Relaxed structures: P42/nmc ZrO2(101) on P-6m2 GaSe(0001)

1 cell of ZrO2(101) on 2 of GaSe(0001), with [010] along [11-20]; the film is strained by +4.6% and +3.0% in the plane and −3.3% along its normal. The learned potential PET-MAD placed the film on the substrate, for up to three pairs of terminations. DFT then relaxed up to 6 Å on each side of the interface, with the rest of the substrate held and the rest of the film rigid, and the same atoms of each slab alone.

The strained slab of P42/nmc ZrO2(101) alone (28 O and 14 Zr atoms), relaxed in r2SCAN+rVV10:
42
Lattice="3.7598 0 0 0 6.5122 0 0 0 32" pbc="T T F"
O 1.547 5.64 6.574
O 0.132 1.886 6.902
Zr 1.992 0.932 7.377
Zr 0.312 4.256 7.567
O 2.107 3.46 8.031
O 3.532 6.082 8.383
O 1.738 1.191 9.384
O 0.222 3.904 9.736
Zr 2.137 3.04 10.214
Zr 0.157 6.32 10.361
O 2.002 5.484 10.845
O 3.676 1.685 11.16
O 1.947 3.24 12.264
O 0.067 5.96 12.596
Zr 1.945 5.116 13.075
Zr 0.069 1.907 13.205
O 1.947 1.07 13.692
O 0.068 3.784 14.015
O 1.947 5.346 15.123
O 0.067 1.553 15.456
Zr 1.945 0.71 15.934
Zr 0.069 4.013 16.064
O 1.947 3.176 16.551
O 0.068 5.89 16.875
O 1.947 0.94 17.982
O 0.067 3.659 18.315
Zr 1.945 2.816 18.793
Zr 0.069 6.119 18.924
O 1.947 5.282 19.41
O 0.068 1.484 19.734
O 1.785 3.047 20.832
O 0.129 5.748 21.158
Zr 2.048 4.917 21.642
Zr 0.264 1.679 21.787
O 2.107 0.82 22.258
O 3.608 3.522 22.626
O 1.66 5.145 23.626
O 0.231 1.242 23.968
Zr 2.2 0.452 24.439
Zr 0.087 3.785 24.634
O 2.005 2.828 25.117
O 3.432 5.594 25.449

The interface (16 Ga, 28 O, 16 Se and 14 Zr atoms), relaxed in r2SCAN+rVV10:
74
Lattice="3.7598 0 0 0 6.5122 0 0 0 64" pbc="T T F"
Se 1.879 1.089 7.02
Se 3.759 4.345 7.02
Ga 3.757 0.003 8.182
Ga 1.877 3.259 8.182
Ga 0.001 0 10.623
Ga 1.881 3.256 10.623
Se 1.88 1.085 11.783
Se 0 4.341 11.783
Se 0 0 15.05
Se 1.88 3.256 15.05
Ga 0 2.171 16.208
Ga 1.88 5.427 16.208
Ga 0 2.171 18.639
Ga 1.88 5.427 18.639
Se 0 0 19.796
Se 1.88 3.256 19.796
Se 1.88 1.085 23.063
Se 0 4.341 23.063
Ga 0 0 24.221
Ga 1.88 3.256 24.221
Ga 0 0 26.653
Ga 1.88 3.256 26.653
Se 1.88 1.085 27.811
Se 0 4.341 27.811
Se 0 0 31.078
Se 1.88 3.256 31.078
Ga 0.003 2.166 32.242
Ga 1.877 5.433 32.227
Ga 0.016 2.154 34.683
Ga 1.869 5.438 34.651
Se 1.9 3.272 35.774
Se 3.739 6.489 35.827
O 1.602 1.29 38.114
O 0.136 4.054 38.461
Zr 2.012 3.111 38.918
Zr 0.304 6.422 39.082
O 2.102 5.618 39.546
O 3.562 1.742 39.904
O 1.763 3.357 40.926
O 0.22 6.067 41.254
Zr 2.135 5.214 41.743
Zr 0.16 1.981 41.888
O 2.007 1.135 42.368
O 3.692 3.858 42.688
O 1.955 5.411 43.79
O 0.075 1.618 44.122
Zr 1.953 0.775 44.601
Zr 0.077 4.077 44.731
O 1.955 3.241 45.218
O 0.076 5.955 45.541
O 1.955 1.005 46.649
O 0.075 3.724 46.982
Zr 1.953 2.881 47.46
Zr 0.077 6.184 47.59
O 1.955 5.347 48.077
O 0.076 1.548 48.401
O 1.955 3.111 49.508
O 0.075 5.83 49.841
Zr 1.953 4.987 50.319
Zr 0.077 1.777 50.45
O 1.955 0.941 50.936
O 0.076 3.654 51.26
O 1.793 5.218 52.358
O 0.137 1.406 52.684
Zr 2.056 0.576 53.168
Zr 0.272 3.85 53.313
O 2.115 2.99 53.784
O 3.616 5.693 54.152
O 1.668 0.804 55.152
O 0.239 3.413 55.494
Zr 2.208 2.623 55.965
Zr 0.095 5.956 56.16
O 2.013 4.998 56.643
O 3.44 1.253 56.975
